Relaxed point defects in MgAl2C2 (P-3m1)

Each is one defect in a periodic cell, named by the atoms that it adds and removes. Nearby atoms may have rearranged, and its site needn't be the most stable one. Unless it was free, the lattice is the bulk crystal's, which may come from another functional.

One C vacancy (Al36C35Mg18, charge -2), loosely relaxed in r2SCAN:
89
Lattice="10.1181 0 0 5.0591 8.7625 0 0 0 11.5696" pbc="T T T"
Mg 10.109 5.784 0.05
Mg 13.492 5.847 0.004
Mg 6.796 5.867 0.044
Mg 3.316 0.012 0.057
Mg 6.866 0.069 0.113
C 6.784 1.952 1.541
C 13.5 7.801 1.544
C 3.247 1.913 1.587
C 5.017 4.84 1.562
C 11.728 4.812 1.586
C 8.397 4.913 1.571
C 6.776 7.719 1.575
C 10.122 7.795 1.579
Al 8.917 1.194 1.864
Al 1.419 0.92 1.967
Al 5.049 0.981 2.038
Al 9.984 3.732 2
Al 3.32 3.871 2.041
Al 6.746 3.9 2.033
Al 5.062 6.816 2.03
Al 11.804 6.811 2.039
Al 8.455 6.821 2.062
Al 3.304 1.899 3.736
Al 6.845 1.906 3.68
Al 5.039 4.855 3.734
Al 11.743 4.852 3.748
Al 13.506 7.889 3.684
Al 8.448 4.864 3.772
Al 6.748 7.811 3.761
Al 10.132 7.803 3.763
Al 10.138 1.95 3.885
C 5.08 1 4.174
C 3.349 3.884 4.195
C 6.747 3.891 4.195
C 5.055 6.818 4.198
C 8.446 6.826 4.237
C 11.83 6.835 4.188
C 1.716 0.95 4.428
C 8.443 0.98 4.405
C 10.113 3.936 4.402
Mg 5.089 2.872 5.708
Mg 13.48 5.887 5.72
Mg 3.355 0.001 5.79
Mg 6.785 0.02 5.77
Mg 1.714 2.934 5.807
Mg 8.426 2.915 5.793
Mg 6.738 5.843 5.769
Mg 10.113 5.833 5.785
Mg 15.172 8.761 5.794
C 10.119 7.785 7.341
C 6.733 1.949 7.35
C 10.115 1.942 7.389
C 3.38 1.953 7.36
C 5.066 4.872 7.357
C 8.422 4.866 7.369
C 11.815 4.862 7.361
C 6.745 7.773 7.37
C 13.487 7.772 7.355
Al 1.686 0.978 7.809
Al 5.06 0.969 7.808
Al 8.433 0.975 7.808
Al 3.397 3.903 7.798
Al 6.74 3.894 7.809
Al 10.123 3.888 7.81
Al 5.059 6.812 7.812
Al 8.446 6.818 7.813
Al 11.8 6.811 7.806
Al 3.382 1.942 9.525
Al 6.734 1.932 9.521
Al 5.069 4.876 9.549
Al 8.438 4.881 9.516
Al 11.808 4.873 9.523
Al 6.768 7.782 9.512
Al 13.467 7.782 9.515
Al 10.111 1.942 9.571
Al 10.133 7.796 9.598
C 8.409 0.961 9.942
C 1.711 0.965 9.957
C 5.061 0.984 10
C 3.382 3.898 10.01
C 6.757 3.895 9.999
C 10.125 3.917 9.965
C 5.065 6.829 9.994
C 8.444 6.818 10.004
C 11.814 6.807 10.004
Mg 11.801 2.921 11.517
Mg 8.373 2.976 11.495
Mg 5.072 8.669 11.462
Mg 5.072 2.943 11.56

One C vacancy (Al36C35Mg18, charge -1, atomic moments summing to 0.4 μB), relaxed in r2SCAN:
89
Lattice="10.1181 0 0 5.0591 8.7625 0 0 0 11.5696" pbc="T T T"
Mg 3.319 0.027 0.043
Mg 10.114 5.795 0.036
Mg 6.77 5.853 0.011
Mg 6.833 0.053 0.06
C 3.279 1.93 1.582
C 6.803 1.946 1.565
C 11.76 4.825 1.576
C 5.035 4.851 1.557
C 8.413 4.889 1.574
C 6.748 7.766 1.581
C 10.12 7.792 1.569
C 13.513 7.827 1.564
Al 8.755 1.127 1.931
Al 1.485 0.968 2.039
Al 5.059 0.971 2.041
Al 10.041 3.767 2.026
Al 3.347 3.882 2.037
Al 6.748 3.898 2.032
Al 5.061 6.817 2.036
Al 8.443 6.827 2.045
Al 11.804 6.825 2.038
Al 3.336 1.917 3.749
Al 6.811 1.917 3.72
Al 5.048 4.859 3.744
Al 11.773 4.856 3.745
Al 13.499 7.857 3.726
Al 8.437 4.866 3.759
Al 6.749 7.8 3.768
Al 10.125 7.795 3.761
Al 10.128 1.917 3.912
C 5.077 0.989 4.185
C 3.363 3.888 4.204
C 6.746 3.893 4.205
C 5.058 6.816 4.208
C 8.443 6.82 4.225
C 11.822 6.826 4.191
C 10.115 3.912 4.3
C 1.723 0.951 4.376
C 8.426 0.972 4.39
Mg 5.081 2.892 5.741
Mg 13.486 5.87 5.745
Mg 3.361 0.001 5.79
Mg 6.767 0.014 5.782
Mg 1.719 2.928 5.81
Mg 8.41 2.916 5.802
Mg 6.739 5.838 5.782
Mg 10.113 5.828 5.78
Mg 5.053 8.742 5.815
C 11.81 4.864 7.346
C 10.117 7.786 7.341
C 10.114 1.942 7.372
C 3.378 1.95 7.356
C 6.732 1.951 7.35
C 5.061 4.867 7.357
C 8.424 4.864 7.352
C 6.742 7.775 7.361
C 13.49 7.771 7.351
Al 1.684 0.978 7.811
Al 5.06 0.97 7.806
Al 8.431 0.974 7.807
Al 3.387 3.9 7.803
Al 6.741 3.895 7.81
Al 10.122 3.888 7.811
Al 5.059 6.809 7.814
Al 8.443 6.817 7.807
Al 11.8 6.815 7.802
Al 3.38 1.941 9.523
Al 6.736 1.934 9.518
Al 5.067 4.872 9.539
Al 8.438 4.885 9.513
Al 11.803 4.878 9.519
Al 6.767 7.781 9.511
Al 13.471 7.784 9.512
Al 10.113 1.944 9.571
Al 10.127 7.795 9.582
C 8.413 0.963 9.944
C 1.708 0.963 9.962
C 5.061 0.985 10.009
C 3.378 3.9 10.004
C 6.758 3.896 9.998
C 10.122 3.92 9.959
C 5.065 6.826 9.997
C 8.441 6.82 10.002
C 11.814 6.812 10.004
Mg 5.065 2.939 11.547
Mg 11.812 2.938 11.503
Mg 8.397 2.969 11.485
Mg 5.078 8.684 11.465
Mg 3.379 5.84 11.555

One C vacancy (Al36C35Mg18, charge -3, atomic moments summing to 0.4 μB), loosely relaxed in r2SCAN:
89
Lattice="10.1181 0 0 5.0591 8.7625 0 0 0 11.5696" pbc="T T T"
Mg 5.062 2.914 0.023
Mg 13.481 5.846 0.028
Mg 3.312 0.032 0.083
Mg 6.853 0.059 0.118
Mg 10.117 5.771 0.083
Mg 6.792 5.867 0.051
C 6.75 1.937 1.549
C 3.328 1.913 1.574
C 11.757 4.848 1.565
C 5.039 4.855 1.559
C 8.419 4.898 1.565
C 6.769 7.757 1.567
C 10.122 7.79 1.59
C 13.479 7.787 1.556
Al 1.398 1.034 1.933
Al 8.843 1.18 1.87
Al 10.042 3.635 1.948
Al 5.056 0.98 2.042
Al 3.337 3.874 2.028
Al 6.76 3.887 2.026
Al 5.059 6.834 2.027
Al 11.806 6.806 2.043
Al 8.444 6.82 2.055
Al 3.302 1.898 3.72
Al 6.846 1.9 3.691
Al 8.48 4.844 3.739
Al 11.732 4.835 3.726
Al 5.05 4.863 3.717
Al 6.745 7.851 3.734
Al 13.499 7.896 3.692
Al 10.126 7.794 3.761
Al 10.119 1.941 3.865
C 5.077 0.99 4.188
C 3.357 3.888 4.183
C 6.755 3.893 4.188
C 5.061 6.827 4.194
C 8.436 6.822 4.223
C 11.824 6.825 4.193
C 1.716 0.959 4.45
C 10.117 3.929 4.434
C 8.422 0.968 4.466
Mg 5.083 2.876 5.7
Mg 6.749 5.852 5.739
Mg 13.471 5.884 5.703
Mg 3.357 0.002 5.775
Mg 6.773 0.02 5.772
Mg 10.113 0.007 5.789
Mg 1.698 2.923 5.791
Mg 8.435 2.915 5.788
Mg 10.117 5.824 5.777
C 6.728 1.949 7.359
C 10.114 1.942 7.399
C 3.379 1.955 7.362
C 5.065 4.871 7.354
C 8.421 4.867 7.371
C 11.815 4.865 7.365
C 6.746 7.77 7.371
C 10.117 7.785 7.351
C 13.487 7.769 7.365
Al 1.686 0.977 7.81
Al 5.055 0.97 7.81
Al 8.432 0.975 7.809
Al 3.393 3.904 7.794
Al 6.74 3.896 7.803
Al 10.123 3.889 7.812
Al 5.06 6.81 7.804
Al 8.444 6.817 7.814
Al 11.801 6.812 7.81
Al 3.38 1.945 9.528
Al 6.73 1.931 9.524
Al 8.436 4.882 9.523
Al 11.808 4.875 9.529
Al 6.766 7.781 9.519
Al 13.47 7.785 9.523
Al 10.117 1.945 9.575
Al 5.068 4.874 9.554
Al 10.129 7.793 9.606
C 1.714 0.961 9.949
C 8.411 0.966 9.942
C 5.057 0.983 10
C 3.385 3.901 10.003
C 6.755 3.892 9.993
C 10.123 3.924 9.956
C 5.064 6.828 9.993
C 8.441 6.818 10.006
C 11.814 6.81 10.003
Mg 1.697 2.933 11.536
Mg 8.371 2.957 11.501
Mg 5.077 8.68 11.488

One Al vacancy (Al35C36Mg18, charge -2, atomic moments summing to 0.5 μB), relaxed in r2SCAN:
89
Lattice="10.1181 0 0 5.0591 8.7625 0 0 0 11.5696" pbc="T T T"
Mg 10.126 0.055 0.022
Mg 8.484 2.903 0.025
Mg 11.749 2.894 0.033
Mg 6.823 0.043 0.058
Mg 3.275 0.051 0.075
Mg 10.113 5.723 0.083
C 10.109 1.94 1.35
C 5.054 4.866 1.544
C 3.34 1.94 1.602
C 6.759 1.945 1.59
C 8.448 4.85 1.585
C 11.78 4.842 1.601
C 6.74 7.808 1.583
C 10.118 7.789 1.594
C 13.493 7.8 1.586
Al 5.056 0.98 2.023
Al 3.368 3.896 2.029
Al 6.755 3.907 2.019
Al 5.07 6.821 2.018
Al 8.431 6.814 2.023
Al 11.807 6.809 2.023
Al 8.545 1.038 2.136
Al 1.544 1.052 2.188
Al 10.116 3.724 2.202
Al 3.378 1.942 3.749
Al 6.732 1.976 3.731
Al 6.775 7.786 3.749
Al 13.502 7.762 3.733
Al 5.059 4.868 3.754
Al 8.451 4.896 3.752
Al 11.795 4.883 3.754
Al 10.118 7.785 3.751
C 5.08 0.975 4.229
C 3.378 3.901 4.205
C 6.754 3.914 4.204
C 5.076 6.816 4.202
C 8.441 6.824 4.228
C 11.817 6.835 4.229
C 1.78 0.913 4.272
C 8.335 0.916 4.252
C 10.114 4.009 4.274
Mg 11.588 2.8 5.528
Mg 10.137 0.171 5.581
Mg 8.607 2.845 5.564
Mg 5.051 2.901 5.791
Mg 10.108 5.825 5.769
Mg 13.468 5.841 5.788
Mg 6.768 5.852 5.785
Mg 8.415 8.756 5.773
Mg 11.8 8.753 5.797
C 10.109 1.94 7.304
C 5.05 4.859 7.331
C 3.384 1.926 7.364
C 6.725 1.928 7.359
C 8.431 4.882 7.363
C 11.793 4.886 7.365
C 6.756 7.779 7.36
C 10.111 7.783 7.361
C 13.467 7.779 7.357
Al 1.688 0.976 7.781
Al 5.056 0.953 7.832
Al 8.427 0.972 7.784
Al 3.338 3.874 7.761
Al 6.77 3.878 7.763
Al 10.12 3.894 7.781
Al 5.056 6.84 7.764
Al 8.444 6.823 7.83
Al 11.786 6.823 7.832
Al 3.367 1.948 9.533
Al 6.747 1.947 9.531
Al 10.116 1.946 9.53
Al 5.056 4.865 9.486
Al 8.427 4.862 9.529
Al 11.804 4.861 9.532
Al 6.74 7.787 9.527
Al 13.492 7.789 9.529
Al 10.116 7.786 9.627
C 1.686 0.974 9.973
C 5.061 0.986 10.028
C 8.435 0.975 9.973
C 3.379 3.898 9.997
C 6.743 3.896 9.991
C 10.119 3.896 9.974
C 5.06 6.813 9.989
C 8.425 6.813 10.022
C 11.816 6.811 10.026
Mg 5.057 2.945 11.543
Mg 3.389 5.831 11.541
Mg 6.738 5.839 11.537

One interstitial C atom (Al36C37Mg18, charge +2), loosely relaxed in r2SCAN:
91
Lattice="10.1181 0 0 5.0591 8.7625 0 0 0 11.5696" pbc="T T T"
Mg 3.374 5.842 0.018
Mg 10.112 5.841 0.021
Mg 8.677 8.613 0.042
Mg 11.801 8.756 0.021
Mg 5.08 2.931 0.084
Mg 8.41 2.93 0.09
Mg 11.808 3.244 0.06
Mg 6.744 5.799 0.078
Mg 14.917 8.605 0.051
C 6.737 1.949 1.598
C 3.398 1.967 1.615
C 10.066 1.972 1.638
C 5.06 4.864 1.595
C 8.418 4.867 1.594
C 11.798 4.87 1.597
C 6.739 7.765 1.593
C 10.115 7.785 1.587
C 13.481 7.785 1.587
Al 1.671 0.996 1.654
Al 5.069 0.984 2.082
Al 8.412 0.986 2.087
Al 3.391 3.906 2.087
Al 6.744 3.893 2.083
Al 10.094 3.907 2.091
Al 5.058 6.8 2.08
Al 8.428 6.802 2.08
Al 11.803 6.816 2.052
Al 3.304 1.912 3.755
Al 6.739 1.948 3.788
Al 10.169 1.915 3.758
Al 5.061 4.869 3.785
Al 8.423 4.874 3.788
Al 11.801 4.869 3.768
Al 10.119 7.787 3.768
Al 13.486 7.788 3.767
Al 6.74 7.878 3.753
C 5.047 0.976 4.236
C 8.437 0.974 4.246
C 3.37 3.894 4.238
C 10.121 3.9 4.249
C 5.068 6.832 4.226
C 8.424 6.835 4.229
C 11.807 6.818 4.228
C 6.746 3.898 4.251
C 1.683 0.984 4.428
Mg 8.458 8.746 5.742
Mg 15.155 8.748 5.746
Mg 5.056 2.922 5.761
Mg 8.421 2.927 5.761
Mg 11.803 2.934 5.755
Mg 10.141 5.831 5.758
Mg 13.472 5.836 5.758
Mg 6.742 5.858 5.76
Mg 11.812 8.749 5.764
C 11.801 4.865 7.343
C 10.122 7.775 7.337
C 13.484 7.777 7.338
C 3.386 1.942 7.411
C 6.749 1.935 7.359
C 10.118 1.935 7.432
C 8.434 4.846 7.363
C 5.051 4.851 7.355
C 6.745 7.736 7.393
Al 1.698 0.942 7.701
Al 5.089 0.947 7.785
Al 8.416 0.95 7.795
Al 3.365 3.916 7.787
Al 6.745 3.887 7.811
Al 10.127 3.91 7.793
Al 5.026 6.789 7.778
Al 8.47 6.785 7.775
Al 11.807 6.811 7.779
Al 3.528 2.027 9.491
Al 9.98 2.022 9.512
Al 11.805 4.891 9.507
Al 6.749 7.575 9.471
Al 10.14 7.767 9.505
Al 13.47 7.767 9.503
Al 6.749 1.944 9.559
Al 5.058 4.856 9.554
Al 8.432 4.853 9.555
C 1.726 0.902 9.788
C 5.069 0.947 10.026
C 8.436 0.945 10.031
C 3.358 3.905 10.03
C 6.748 3.892 10.023
C 10.142 3.904 10.036
C 5.042 6.815 10.023
C 8.46 6.811 10.026
C 11.809 6.814 9.995
C 1.656 1.033 11.083

One interstitial C atom (Al36C37Mg18, charge +4), relaxed in r2SCAN:
91
Lattice="10.1181 0 0 5.0591 8.7625 0 0 0 11.5696" pbc="T T T"
C 3.403 1.963 1.525
C 6.705 1.968 1.53
C 5.057 4.82 1.533
C 8.402 4.847 1.55
C 11.826 4.852 1.555
C 10.119 7.81 1.556
C 6.389 7.994 1.64
C 13.817 7.979 1.646
C 15.161 8.752 1.617
C 10.115 1.536 1.661
Al 5.059 0.999 2.047
Al 3.396 3.879 2.048
Al 6.721 3.88 2.05
Al 10.118 3.951 2.053
Al 8.482 6.784 2.053
Al 11.779 6.798 2.051
Al 1.847 1.067 2.164
Al 8.264 1.072 2.171
Al 5.061 6.622 2.17
Al 8.407 4.852 3.763
Al 11.828 4.856 3.759
Al 10.121 7.812 3.758
Al 10.118 1.909 3.879
Al 3.426 1.977 3.877
Al 6.687 1.979 3.882
Al 5.059 4.801 3.879
Al 6.714 7.806 3.882
Al 13.523 7.808 3.884
C 10.121 3.878 4.134
C 8.417 6.827 4.129
C 11.831 6.83 4.138
C 1.727 0.997 4.26
C 5.061 0.97 4.254
C 8.396 1.001 4.269
C 3.372 3.898 4.254
C 6.752 3.899 4.256
C 5.064 6.774 4.268
Mg 3.4 0.023 5.826
Mg 6.723 0.02 5.825
Mg 1.718 2.931 5.825
Mg 8.402 2.927 5.827
Mg 3.379 5.811 5.826
Mg 6.735 5.809 5.827
Mg 10.122 5.839 5.797
Mg 5.057 2.919 5.921
Mg 15.173 8.761 5.914
C 3.377 1.948 7.348
C 10.116 1.95 7.328
C 5.057 4.856 7.349
C 8.435 4.868 7.318
C 11.797 4.869 7.317
C 6.747 7.782 7.327
C 10.117 7.78 7.316
C 13.486 7.784 7.331
C 6.736 1.949 7.35
Al 1.695 0.978 7.809
Al 5.061 0.962 7.818
Al 8.425 0.98 7.812
Al 3.363 3.902 7.817
Al 6.758 3.901 7.818
Al 10.12 3.906 7.778
Al 5.061 6.806 7.81
Al 8.444 6.81 7.775
Al 11.798 6.812 7.778
Al 3.384 1.953 9.492
Al 6.734 1.954 9.493
Al 10.118 2.004 9.485
Al 5.06 4.853 9.493
Al 8.446 4.877 9.517
Al 11.793 4.878 9.518
Al 6.794 7.759 9.482
Al 10.119 7.775 9.52
Al 13.447 7.763 9.483
C 1.689 0.976 9.974
C 5.063 0.971 9.984
C 8.438 0.978 9.974
C 3.371 3.901 9.983
C 6.756 3.902 9.983
C 10.123 3.909 10.017
C 5.065 6.819 9.975
C 8.444 6.816 10.014
C 11.803 6.817 10.014
Mg 0.007 0.002 11.106
Mg 3.433 0.083 11.475
Mg 6.691 0.081 11.476
Mg 1.792 2.939 11.474
Mg 8.327 2.942 11.476
Mg 6.71 5.744 11.476
Mg 3.416 5.75 11.475
Mg 10.127 5.847 11.516
Mg 5.057 2.917 11.556

One interstitial C atom (Al36C37Mg18, charge -2), loosely relaxed in r2SCAN:
91
Lattice="10.1181 0 0 5.0591 8.7625 0 0 0 11.5696" pbc="T T T"
Mg 6.739 0.009 0.02
Mg 5.04 2.921 0.04
Mg 8.469 2.918 0.037
Mg 3.372 5.805 0.009
Mg 10.114 5.807 0.018
Mg 14.904 8.638 0.024
Mg 8.671 8.661 0.021
Mg 6.74 5.888 0.074
Al 1.673 0.892 1.481
C 6.738 1.944 1.589
C 5.044 4.851 1.594
C 8.441 4.855 1.6
C 11.8 4.865 1.584
C 10.116 7.786 1.591
C 13.477 7.785 1.591
C 3.396 1.964 1.661
C 10.073 1.964 1.684
C 6.739 7.675 1.764
Al 5.058 0.994 2.092
Al 8.424 0.994 2.095
Al 3.365 3.882 2.078
Al 6.748 3.895 2.052
Al 10.126 3.879 2.082
Al 5.058 6.788 2.106
Al 8.428 6.793 2.104
Al 11.802 6.809 2.051
Al 3.277 1.897 3.727
Al 10.204 1.893 3.732
Al 6.741 1.947 3.786
Al 5.048 4.853 3.792
Al 8.442 4.855 3.793
Al 11.803 4.873 3.809
Al 10.116 7.79 3.789
Al 13.489 7.79 3.786
Al 6.74 7.852 3.76
C 5.055 0.971 4.234
C 8.433 0.968 4.24
C 3.363 3.891 4.249
C 6.748 3.894 4.23
C 11.806 6.827 4.235
C 10.133 3.892 4.256
C 5.036 6.806 4.26
C 8.457 6.806 4.265
C 1.688 0.968 4.445
Mg 0.046 0.004 5.787
Mg 3.329 0 5.781
Mg 1.681 2.892 5.781
Mg 4.995 2.883 5.755
Mg 8.489 2.879 5.758
Mg 3.422 5.877 5.806
Mg 6.745 5.895 5.783
Mg 10.066 5.869 5.812
Mg 11.811 8.762 5.781
C 6.738 7.784 7.235
C 3.421 1.98 7.292
C 10.073 1.974 7.294
C 6.747 1.938 7.351
C 5.064 4.889 7.361
C 8.419 4.888 7.369
C 11.796 4.866 7.371
C 10.108 7.781 7.369
C 13.492 7.779 7.37
Al 1.696 0.966 7.764
Al 5.071 0.971 7.779
Al 8.432 0.975 7.79
Al 3.387 3.92 7.779
Al 6.746 3.895 7.787
Al 10.1 3.906 7.789
Al 5.121 6.85 7.848
Al 11.803 6.808 7.805
Al 8.367 6.855 7.854
Al 3.436 1.994 9.449
Al 6.75 1.95 9.539
Al 10.096 1.971 9.472
Al 5.072 4.878 9.54
Al 8.418 4.878 9.542
Al 11.802 4.86 9.528
Al 10.127 7.777 9.508
Al 13.476 7.771 9.502
C 1.723 1.185 9.663
Al 6.739 7.92 9.771
C 5.073 0.97 10.008
C 8.439 0.967 9.997
C 3.391 3.918 10.02
C 6.748 3.895 10.007
C 10.108 3.904 10.031
C 5.053 6.823 9.994
C 8.443 6.828 9.991
C 11.805 6.811 10.003
C 1.648 0.598 11.105
Mg 1.705 2.935 11.506

One interstitial C atom (Al36C37Mg18, charge -4), loosely relaxed in r2SCAN:
91
Lattice="10.1181 0 0 5.0591 8.7625 0 0 0 11.5696" pbc="T T T"
Mg 5.059 2.921 0.03
Mg 10.115 5.839 0.079
C 10.117 2.062 1.068
C 6.847 7.729 1.06
C 13.382 7.727 1.082
C 3.312 1.912 1.612
C 6.8 1.908 1.606
C 5.056 4.936 1.601
C 8.429 4.863 1.577
C 11.797 4.863 1.583
C 10.115 7.783 1.582
Al 1.452 0.835 1.821
Al 8.669 0.831 1.815
Al 5.058 7.095 1.802
Al 10.12 3.786 2.017
Al 8.34 6.872 2.014
Al 11.893 6.866 2.02
Al 5.061 0.985 2.067
Al 3.383 3.894 2.067
Al 6.737 3.891 2.069
C 5.059 8.754 2.891
Al 8.441 4.873 3.71
Al 11.796 4.872 3.711
Al 10.117 7.78 3.709
Al 3.286 1.898 3.757
Al 6.837 1.894 3.761
Al 5.058 4.981 3.765
Al 10.119 1.668 3.967
Al 6.506 7.925 3.972
Al 13.728 7.919 3.965
C 5.064 0.982 4.195
C 10.123 3.831 4.179
C 3.381 3.901 4.195
C 6.749 3.902 4.201
C 8.376 6.856 4.171
C 11.866 6.853 4.164
C 1.794 1.038 4.689
C 8.331 1.035 4.708
C 5.062 6.698 4.729
Mg 5.06 2.924 5.699
Mg 10.118 5.844 5.748
Mg 3.405 0.024 5.784
Mg 6.718 0.019 5.786
Mg 1.717 2.939 5.786
Mg 8.406 2.94 5.786
Mg 3.376 5.805 5.792
Mg 6.75 5.804 5.791
Mg 15.168 8.755 6.041
C 8.412 4.856 7.307
C 11.818 4.856 7.308
C 10.114 7.806 7.304
C 3.401 1.96 7.434
C 6.709 1.964 7.441
C 10.114 1.951 7.411
C 5.056 4.824 7.443
C 6.748 7.784 7.412
C 13.482 7.78 7.418
Al 1.714 0.99 7.823
Al 5.06 0.994 7.831
Al 8.403 0.991 7.821
Al 3.391 3.883 7.833
Al 6.728 3.884 7.834
Al 10.12 3.896 7.794
Al 5.062 6.781 7.82
Al 8.432 6.817 7.794
Al 11.806 6.818 7.795
Al 10.118 1.983 9.528
Al 8.449 4.878 9.514
Al 11.785 4.878 9.516
Al 6.775 7.771 9.529
Al 10.119 7.767 9.518
Al 13.464 7.773 9.528
Al 3.371 1.946 9.554
Al 6.743 1.945 9.556
Al 5.059 4.868 9.554
C 1.696 0.983 9.933
C 8.431 0.982 9.937
C 10.12 3.937 9.908
C 5.063 6.812 9.938
C 8.47 6.799 9.906
C 11.777 6.8 9.914
C 5.061 0.957 10.043
C 3.36 3.908 10.039
C 6.766 3.906 10.041
Mg 0.007 0.013 11.309
Mg 8.43 2.953 11.563
Mg 11.804 2.951 11.562
Mg 6.772 5.821 11.559
Mg 13.457 5.825 11.561
Mg 8.461 8.747 11.563
Mg 11.773 8.742 11.561

One interstitial C atom (Al36C37Mg18, charge +1, atomic moments summing to 0.5 μB), loosely relaxed in r2SCAN:
91
Lattice="10.1181 0 0 5.0591 8.7625 0 0 0 11.5696" pbc="T T T"
Mg 11.806 3.268 0.043
Mg 3.385 5.843 0.023
Mg 10.101 5.844 0.023
Mg 8.635 8.616 0.036
Mg 14.963 8.603 0.041
Mg 11.803 8.753 0.021
Mg 5.067 2.914 0.068
Mg 8.422 2.913 0.076
Mg 6.745 5.822 0.069
Al 1.671 0.994 1.592
C 6.736 1.939 1.594
C 3.408 1.954 1.631
C 5.058 4.856 1.594
C 8.422 4.862 1.594
C 11.797 4.864 1.599
C 6.736 7.752 1.628
C 10.113 7.775 1.584
C 13.484 7.776 1.584
C 10.057 1.961 1.655
Al 5.07 0.972 2.083
Al 8.411 0.975 2.087
Al 3.39 3.893 2.089
Al 6.745 3.888 2.071
Al 10.094 3.894 2.093
Al 5.063 6.792 2.09
Al 8.422 6.798 2.089
Al 11.803 6.811 2.054
Al 3.298 1.892 3.75
Al 6.741 7.873 3.739
Al 6.741 1.943 3.788
Al 10.178 1.898 3.753
Al 5.061 4.861 3.789
Al 8.423 4.864 3.792
Al 11.804 4.859 3.772
Al 10.118 7.782 3.776
Al 13.486 7.781 3.775
C 5.053 0.969 4.24
C 8.435 0.965 4.247
C 3.371 3.882 4.236
C 6.746 3.891 4.248
C 10.123 3.891 4.248
C 5.061 6.822 4.235
C 8.433 6.822 4.237
C 11.806 6.809 4.23
C 1.684 0.972 4.444
Mg 6.753 0.001 5.776
Mg 1.685 2.915 5.76
Mg 5.037 2.903 5.766
Mg 8.443 2.91 5.765
Mg 10.133 5.832 5.767
Mg 13.48 5.84 5.765
Mg 6.743 5.873 5.76
Mg 5.056 8.744 5.76
Mg 8.439 8.741 5.754
C 11.802 4.872 7.346
C 10.119 7.784 7.347
C 13.486 7.784 7.348
C 3.387 1.949 7.388
C 6.748 1.934 7.365
C 10.114 1.945 7.404
C 8.432 4.849 7.363
C 5.051 4.856 7.359
C 6.746 7.735 7.354
Al 1.696 0.948 7.716
Al 5.075 0.964 7.8
Al 8.429 0.966 7.806
Al 3.37 3.913 7.791
Al 6.744 3.888 7.805
Al 10.125 3.91 7.8
Al 5.038 6.795 7.779
Al 8.46 6.789 7.775
Al 11.806 6.82 7.786
Al 3.457 2.013 9.501
Al 10.048 2.007 9.521
Al 11.804 4.905 9.502
Al 6.749 7.633 9.465
Al 10.132 7.774 9.509
Al 13.48 7.777 9.509
Al 6.747 1.946 9.558
Al 5.061 4.857 9.553
Al 8.429 4.856 9.553
C 1.717 0.88 9.756
C 5.053 0.959 10.021
C 8.448 0.961 10.026
C 3.355 3.914 10.021
C 6.749 3.893 10.021
C 10.142 3.915 10.02
C 5.05 6.816 10.022
C 8.452 6.813 10.025
C 11.811 6.829 9.998
C 1.654 1.164 11.086

One interstitial C atom (Al36C37Mg18, charge +3, atomic moments summing to 0.5 μB), loosely relaxed in r2SCAN:
91
Lattice="10.1181 0 0 5.0591 8.7625 0 0 0 11.5696" pbc="T T T"
C 3.397 1.959 1.537
C 6.711 1.962 1.544
C 5.056 4.827 1.544
C 8.406 4.85 1.56
C 11.819 4.856 1.561
C 10.118 7.803 1.56
C 15.157 8.747 1.609
C 10.114 1.608 1.661
C 13.752 7.94 1.663
C 6.451 7.954 1.658
Al 5.058 0.993 2.047
Al 3.39 3.882 2.048
Al 6.726 3.882 2.049
Al 10.117 3.906 2.049
Al 8.441 6.808 2.048
Al 11.821 6.824 2.043
Al 1.827 1.056 2.162
Al 8.283 1.061 2.173
Al 5.059 6.64 2.173
Al 8.418 4.86 3.758
Al 11.815 4.865 3.753
Al 6.713 7.807 3.848
Al 10.12 7.797 3.752
Al 10.118 1.911 3.85
Al 3.421 1.973 3.866
Al 6.69 1.977 3.871
Al 5.057 4.804 3.871
Al 13.522 7.807 3.855
C 8.419 6.829 4.149
C 5.061 0.966 4.248
C 3.367 3.899 4.249
C 10.123 3.879 4.154
C 11.826 6.83 4.157
C 1.723 0.996 4.264
C 8.399 0.999 4.272
C 6.754 3.901 4.251
C 5.064 6.775 4.273
Mg 3.393 0.009 5.808
Mg 6.728 0.008 5.812
Mg 1.704 2.934 5.809
Mg 8.414 2.927 5.813
Mg 3.374 5.822 5.813
Mg 6.741 5.823 5.813
Mg 10.123 5.842 5.784
Mg 5.056 2.918 5.908
Mg 5.059 8.761 5.885
C 3.381 1.95 7.35
C 10.115 1.95 7.331
C 8.435 4.869 7.318
C 11.798 4.87 7.318
C 6.748 7.783 7.331
C 10.117 7.78 7.319
C 13.486 7.784 7.334
C 6.733 1.95 7.352
C 5.057 4.854 7.353
Al 1.697 0.98 7.802
Al 5.062 0.959 7.816
Al 8.424 0.98 7.805
Al 3.362 3.903 7.816
Al 6.76 3.903 7.816
Al 10.121 3.909 7.78
Al 5.061 6.805 7.805
Al 8.445 6.81 7.78
Al 11.798 6.811 7.784
Al 3.385 1.953 9.499
Al 6.735 1.954 9.501
Al 10.119 2 9.479
Al 5.061 4.854 9.5
Al 8.446 4.876 9.523
Al 11.794 4.876 9.522
Al 6.791 7.762 9.48
Al 10.12 7.776 9.523
Al 13.451 7.765 9.483
C 1.69 0.976 9.969
C 5.064 0.971 9.992
C 8.439 0.978 9.972
C 3.373 3.901 9.99
C 6.757 3.902 9.99
C 10.124 3.909 10.004
C 5.065 6.821 9.972
C 8.445 6.816 10.005
C 11.803 6.814 10.004
Mg 0.013 0.009 11.129
Mg 3.418 0.066 11.488
Mg 6.707 0.064 11.49
Mg 1.768 2.929 11.485
Mg 8.353 2.929 11.489
Mg 3.409 5.774 11.488
Mg 6.712 5.771 11.489
Mg 5.058 2.918 11.563
Mg 10.128 5.848 11.55
